Relaxed structures: amorphous As40Se60

A learned potential made each cell by melting and quenching, and set its density. DFT then relaxed only the atoms.

A cell of the glass (32 As and 48 Se atoms), relaxed in r2SCAN-D3:
80
Lattice="13.4172 0 0 0 13.4172 0 0 0 13.4172" pbc="T T T"
Se 11.657 12.358 0.375
As 6.562 3.07 0.506
As 13.1 2.568 0.6
Se 2.062 6.263 0.65
Se 5.834 7.647 0.792
As 11.001 1.187 1.031
Se 6.917 0.8 1.183
As 7.551 9.31 1.365
Se 3.302 0.372 1.47
Se 4.636 3.742 1.923
Se 9.431 7.916 1.978
Se 3.974 9.898 2.728
As 1.536 6.055 2.793
Se 12.994 9.972 2.828
As 0.803 2.815 2.879
As 1.794 12.527 2.856
As 12.399 6.034 3.005
As 4.861 7.646 2.954
Se 9.88 11.684 3.145
As 4.032 1.839 3.209
As 6.467 1.406 3.449
Se 0.092 0.682 3.671
Se 12.184 3.758 3.744
As 0.966 8.344 3.991
Se 7.975 4.703 4.111
Se 9.699 1.595 4.435
Se 6.791 8.307 4.355
As 11.186 10.042 4.447
Se 6.583 12.711 4.524
Se 2.919 12.58 4.982
As 3.982 10.405 5.091
As 8.95 12.803 5.068
Se 12.799 7.061 5.219
As 7.118 6.337 5.712
As 8.164 2.943 5.768
Se 2.172 3.807 5.908
Se 4.729 5.975 5.919
Se 2.21 8.983 5.935
Se 12.46 11.449 5.915
As 4.592 3.6 6.009
Se 9.116 10.28 6.936
Se 9.697 4.135 7.219
Se 9.741 8.037 7.4
Se 12.818 2.728 7.53
As 1.778 2.546 7.918
As 11.132 11.184 7.92
As 10.366 0.122 8.038
Se 4.994 3.017 8.308
Se 3.538 10.043 8.475
Se 5.515 12.166 8.803
As 1.453 7.992 8.983
Se 7.094 0.591 9.084
As 7.179 5.868 9.141
Se 12.212 1.156 9.21
As 8.604 3.805 9.348
As 4.039 5.115 9.337
Se 1.751 4.375 9.526
Se 8.678 7.722 9.471
Se 12.852 6.75 9.616
Se 9.038 12.999 9.948
Se 0.529 9.959 9.968
As 4.695 8.933 10.194
Se 2.385 13.161 10.181
Se 10.56 4.686 10.414
As 11.892 8.771 10.46
Se 2.906 7.391 10.878
As 4.635 12.609 11.023
Se 6.808 5.988 11.51
Se 12.426 12.412 11.575
As 4.695 4.804 11.735
Se 5.49 2.537 11.833
Se 0.994 2.044 12.11
Se 4.374 10.496 12.08
As 1.25 13.066 12.266
Se 10.09 1.843 12.375
Se 8.438 9.696 12.576
As 10.034 4.229 12.714
Se 12.115 8.527 12.879
As 9.848 7.768 13.011
Se 12.397 4.734 13.378

A cell of the glass (32 As and 48 Se atoms), relaxed in r2SCAN-D3:
80
Lattice="13.4172 0 0 0 13.4172 0 0 0 13.4172" pbc="T T T"
Se 1.755 4.964 0.31
Se 10.852 13.16 0.28
Se 8.375 6.976 0.511
As 1.695 11.789 0.541
Se 3.173 8.777 0.913
Se 4.817 7.095 0.964
As 6.734 8.593 1.236
Se 7.898 2.185 1.494
As 6.382 4.078 1.754
As 10.935 3.07 2.12
Se 13.328 8.996 2.125
Se 9.78 10.536 2.101
Se 11.527 5.42 2.2
Se 6.76 12.169 2.679
Se 1.421 12.445 2.813
Se 13.242 2.341 3.094
Se 7.641 5.451 3.295
As 11.27 9.109 3.396
Se 5.206 2.865 3.452
As 1.216 10.219 3.768
As 7.352 1.832 3.853
Se 10.121 0.234 4.035
As 8.732 11.606 3.97
Se 5.165 11.228 4.134
Se 8.728 3.771 4.525
Se 2.396 4.617 4.485
Se 11.849 5.662 4.472
As 0.162 3.939 4.722
As 12.44 10.859 4.739
Se 4.556 7.384 4.804
Se 3.992 13.024 5.075
Se 7.775 8.282 5.274
As 2.494 6.691 5.85
As 10.43 0.183 6.477
Se 12.471 9.405 6.63
Se 0.469 12.972 6.787
Se 10.883 2.548 6.938
As 5.695 7.375 6.934
As 8.655 9.755 6.853
Se 8.096 0.45 7
As 13.225 3.002 7.044
Se 6.793 5.287 7.267
Se 2.69 10.164 7.328
As 4.92 13.275 7.273
As 9.096 6.06 7.413
Se 3.403 1.717 7.699
Se 12.934 5.295 7.743
Se 3.608 6.034 7.817
As 0.451 10.83 7.931
Se 6.644 10.602 7.995
Se 9.23 8.168 8.566
As 1.784 0.275 8.708
As 3.539 11.802 8.825
As 8.136 12.262 8.877
Se 9.708 5.043 9.555
As 0.995 5.66 9.66
Se 6.518 3.058 9.803
Se 11.837 11.869 10.197
Se 9.6 1.342 10.412
Se 1.405 3.395 10.367
Se 6.419 12.935 10.405
As 12.448 9.519 10.539
Se 6.34 6.543 10.802
As 7.814 4.683 10.997
Se 12.63 6.381 11.178
Se 1.345 10.065 11.23
As 7.411 1.495 11.406
As 8.104 7.974 11.694
As 3.114 4.425 11.818
As 3.036 0.653 11.862
As 10.136 11.611 11.9
As 11.455 1.325 12.006
As 2.575 8.161 12.015
Se 11.107 9.489 12.545
Se 6.71 9.764 12.535
Se 4.071 2.545 12.968
As 0.636 6.962 13.037
Se 0.946 0.471 13.06
Se 11.389 3.419 13.18
Se 3.989 12.336 13.199

A cell of the glass (32 As and 48 Se atoms), relaxed in r2SCAN-D3:
80
Lattice="13.4172 0 0 0 13.4172 0 0 0 13.4172" pbc="T T T"
As 9.702 5.736 0.016
Se 7.353 8.279 0.062
Se 10.923 3.651 0.493
Se 7.741 4.583 0.741
As 6.119 6.351 0.85
Se 11.643 11.283 0.785
Se 4.356 3.621 0.989
As 6.545 11.766 1.048
Se 7.248 0.656 1.22
As 8.986 8.833 1.71
As 12.787 5.706 1.939
As 3.032 5.1 2.475
Se 4.684 12.224 2.508
Se 0.946 3.936 2.624
Se 8.026 10.79 2.78
Se 0.096 7.767 3.04
Se 1.38 13.336 3.032
As 5.695 0.979 3.055
As 1.034 10.884 3.13
Se 9.949 2.114 3.633
Se 11.013 5.49 3.559
Se 3.924 8.589 3.693
Se 11.069 0.064 3.858
As 11.34 7.858 4.043
Se 7.251 3.706 4.1
Se 7.233 7.269 4.133
As 13.204 1.084 4.376
As 6.126 9.206 4.402
Se 12.464 10.736 4.398
Se 3.535 4.01 4.588
Se 6.996 0.104 4.92
As 2.775 10.313 4.935
As 8.348 2.085 5.487
As 5.647 4.706 5.629
Se 1.589 8.645 6.169
Se 0.51 13.283 6.371
Se 11.575 7.876 6.517
As 12.98 9.81 6.668
As 11.997 2.865 6.859
Se 8.044 10.878 6.884
As 5.673 11.201 6.888
Se 5.562 2.92 7.309
Se 10.575 13.101 7.411
Se 9.21 5.108 7.521
As 3.188 0.319 7.665
As 2.281 3.618 7.714
Se 0.039 4.587 7.717
As 7.731 8.64 7.83
Se 5.336 9.062 7.961
As 12.616 0.813 8.144
Se 2.167 11.772 8.614
Se 10.514 3.714 8.736
Se 5.395 12.913 8.854
Se 3.264 5.435 8.976
As 5.559 4.528 9.147
Se 2.181 1.773 9.292
As 9.424 13.128 9.523
Se 8.914 2.025 9.78
Se 0.515 7.281 9.924
As 10.128 7.608 10.173
Se 8.138 8.992 10.152
As 3.954 11.417 10.21
Se 11.404 12.505 10.758
Se 5.364 2.939 10.961
Se 9.202 5.558 11.102
Se 1.17 10.221 11.437
As 2.612 8.292 11.595
Se 0.716 3.784 11.662
As 13.274 6.081 11.827
As 11.986 2.768 11.921
Se 3.64 13.043 11.916
Se 5.231 6.453 11.992
Se 11.271 8.66 12.023
As 3.842 4.457 12.165
As 10.901 13.234 13.006
As 9.801 10.168 13.166
As 2.389 11.364 13.218
Se 12.926 1.062 13.325
Se 1.598 6.909 13.312
Se 3.937 9.567 13.38

A cell of the glass (32 As and 48 Se atoms), relaxed in r2SCAN-D3:
80
Lattice="13.4172 0 0 0 13.4172 0 0 0 13.4172" pbc="T T T"
Se 3.818 8.045 0.017
Se 11.41 9.509 0.037
As 10.096 12.602 0.012
As 12.986 11.23 0.773
Se 8.357 0.436 1.081
As 11.664 2.243 1.077
As 11.994 5.671 1.194
Se 5.59 11.23 1.342
Se 1.298 9.691 1.503
As 3.881 12.837 1.933
Se 5.141 1.479 2.033
Se 6.263 7.27 2.084
Se 0.002 1.131 2.338
As 11.015 9.186 2.428
Se 8.683 9.683 2.445
Se 10.911 3.958 2.588
Se 1.446 4.336 2.753
As 4.538 5.702 2.788
As 8.134 5.966 2.818
Se 11.976 11.383 2.948
Se 2.982 7.465 3.372
Se 6.984 4.062 3.855
Se 9.247 1.579 4.035
As 0.22 2.742 4.082
Se 12.932 6.983 4.422
As 1.661 5.881 4.578
Se 5.952 9.475 4.608
As 8.407 12.849 4.693
As 8.352 9.28 4.816
Se 6.036 13.342 4.926
Se 5.293 5.211 5
Se 8.662 6.907 4.984
Se 2.195 1.713 5.075
Se 3.335 11.356 5.866
As 5.723 11.305 6.187
As 9.914 2.146 6.301
Se 11.096 12.12 6.463
As 13.019 7.135 6.808
Se 10.945 8.294 6.935
Se 7.938 3.376 7.095
Se 12.509 4.771 7.084
As 9.143 13.312 7.053
Se 0.57 12.439 7.176
As 1.319 1.512 7.255
Se 3.225 6.897 7.685
As 4.778 8.747 7.936
As 2.84 12.018 8.114
Se 3.431 0.935 8.228
Se 6.691 7.517 8.691
Se 9.172 10.406 8.859
As 12.289 12.369 9.018
Se 11.599 2.376 9.189
As 10.883 8.788 9.28
As 8.118 2.883 9.431
Se 1.646 7.411 9.353
As 12.539 4.578 9.479
Se 5.741 3.186 9.831
Se 12.787 10.16 9.829
Se 1.336 3.808 10.108
Se 6.08 10.998 10.139
Se 8.94 5.045 10.234
As 4.075 9.651 10.171
As 7.647 9.167 10.255
Se 0.459 13.308 10.793
Se 10.155 0.034 11.131
As 2.17 5.837 11.101
Se 4.94 7.741 11.333
As 12.139 1.39 11.362
As 5.86 4.715 11.714
Se 0.3 6.971 12.229
As 9.523 4.177 12.389
As 1.758 8.969 12.689
Se 3.912 3.852 12.85
Se 8.525 10.883 12.818
As 4.849 1.609 13.046
Se 2.964 0.096 13.189
Se 12.884 3.923 13.209
Se 10.139 6.361 13.182
As 6.771 12.53 13.171
Se 7.321 3.733 13.351

A cell of the glass (32 As and 48 Se atoms), relaxed in r2SCAN-D3:
80
Lattice="13.4172 0 0 0 13.4172 0 0 0 13.4172" pbc="T T T"
As 1.638 11.745 0.133
As 12.784 10.707 0.552
Se 4.616 10.07 0.727
As 5.237 7.778 0.811
As 11.735 7.259 1.152
Se 9.724 3.853 1.361
Se 6.984 1.597 1.508
Se 3.242 6.809 1.806
Se 13.401 8.809 1.95
Se 8.798 11.843 2.022
As 9.189 0.832 2.06
As 8.12 6.702 2.121
Se 3.088 3.173 2.226
Se 12.52 12.409 2.256
Se 12.401 5.135 2.351
Se 9.95 8.27 2.393
As 4.615 5.046 2.648
As 5.68 13.362 2.669
Se 6.466 8.322 2.802
Se 13.22 2.282 3.382
As 10.657 11.401 3.44
Se 0.861 5.886 3.616
As 4.294 1.715 3.771
Se 2.663 13.403 3.897
Se 8.349 5.445 4.142
As 11.402 3.498 4.357
As 8.758 1.235 4.499
As 1.229 3.725 4.714
Se 6.77 13.294 4.835
Se 4.108 5.622 4.922
Se 1.785 10.103 5.038
Se 10.517 13.183 5.132
Se 8.421 7.372 5.553
As 0.269 11.851 5.776
Se 11.957 8.681 5.967
Se 1.754 0.314 6.062
As 5.684 4.178 6.083
Se 12.682 4.264 6.151
As 0.774 8.977 6.93
Se 9.431 4.431 7.1
Se 4.291 2.555 7.195
Se 8.031 10.276 7.301
Se 4.704 11.895 7.311
As 8.245 6.419 7.738
Se 5.926 5.723 7.888
As 10.326 10.874 7.937
Se 11.002 8.541 8.105
Se 0.404 11.1 8.097
Se 2.292 5.489 8.151
As 6.935 12.166 8.235
Se 3.745 8.776 8.303
Se 9.813 1.355 8.453
As 3.603 3.744 9.21
As 9.886 3.579 9.318
As 3.555 10.949 9.266
Se 2.101 1.85 9.537
Se 12.291 3.674 9.72
As 2.969 7.029 9.902
Se 9.849 11.614 10.212
As 10.994 0.365 10.334
Se 6.66 2.374 10.327
As 5.907 11.028 10.252
Se 0.803 7.852 10.514
Se 6.527 8.809 10.684
As 5.027 0.694 10.878
Se 7.324 5.689 11.097
Se 10.213 8.29 11.211
Se 0.803 12.902 11.673
Se 12.169 4.809 11.803
As 1.728 1.961 11.907
Se 2.56 4.785 11.966
Se 6.223 12.404 12.144
Se 9.646 0.797 12.327
As 0.707 6.151 12.315
As 8.29 9.179 12.326
As 7.072 3.607 12.351
As 9.584 3.24 12.491
As 8.928 6.775 12.544
Se 2.881 9.899 12.53
Se 3.978 1.614 12.807

A cell of the glass (32 As and 48 Se atoms), relaxed in r2SCAN-D3:
80
Lattice="13.4172 0 0 0 13.4172 0 0 0 13.4172" pbc="T T T"
Se 6.845 6.956 0.23
Se 12.608 11.577 0.416
Se 1.84 2.963 0.581
As 0.783 0.73 0.711
Se 9.098 4.196 0.797
As 6.978 9.196 1.038
As 4.538 9.808 0.976
As 10.836 12.972 1.124
As 6.921 3.374 1.432
As 3.985 0.283 1.562
Se 12.099 1.613 1.813
Se 0.847 6.986 1.778
As 8.38 6.196 1.949
As 3.205 6.605 1.896
Se 5.439 11.841 1.939
Se 10.797 9.069 2.391
As 12.935 10.255 2.447
Se 7.48 1.196 2.45
Se 1.897 13.149 2.632
Se 4.123 8.592 3.013
Se 6.846 4.856 3.311
Se 8.535 11.818 3.63
Se 3.079 5.181 3.806
Se 12.754 5.211 4.09
As 11.184 1.173 4.217
Se 12.333 11.645 4.298
Se 10.111 3.309 4.463
As 10.217 10.055 4.477
As 7.301 1.688 4.787
Se 4.908 1.995 4.914
As 1.307 6.132 5.16
Se 8.4 8.463 5.158
As 3.682 11.652 5.375
Se 13.005 1.758 5.616
As 7.453 12.664 5.563
Se 1.857 10.153 5.753
As 11.965 3.932 5.952
Se 11.665 9.065 6.148
Se 4.809 7 6.638
Se 9.591 12.663 6.707
Se 1.511 4.305 6.753
As 9.845 7.635 6.848
Se 5.356 10.581 6.82
Se 2.621 13.341 6.751
Se 7.163 4.313 6.88
As 4.99 3.25 6.991
As 4.067 8.911 7.934
As 1.723 11.417 7.908
Se 12.985 12.338 8.11
As 6.45 6.18 8.168
Se 5.607 1.341 8.334
Se 1.896 5.65 8.663
Se 9.024 9.005 8.668
As 9.474 12.953 9.098
Se 9.187 1.939 9.203
Se 7.242 12.034 9.362
Se 10.732 6.002 9.475
Se 12.585 3.224 9.737
As 4.983 5.005 9.812
As 5.671 8.771 9.876
As 12.207 11.122 10.116
As 7.025 1.902 10.239
Se 2.373 2.21 10.17
As 1.143 4.259 10.521
As 9.237 7.519 10.583
Se 0.762 10.022 10.706
Se 7.054 4.235 10.878
Se 4.55 10.62 10.917
Se 4.363 7.006 10.995
Se 12.302 0.016 11.112
As 10.952 4.316 11.193
As 12.866 7.425 11.568
As 6.483 11.902 11.669
Se 10.841 8.658 12.053
Se 10.317 0.303 12.312
As 3.462 2.292 12.337
Se 7.993 10.234 12.488
Se 3.224 13.309 12.681
Se 12.247 5.369 12.892
Se 0.818 8.492 13.276
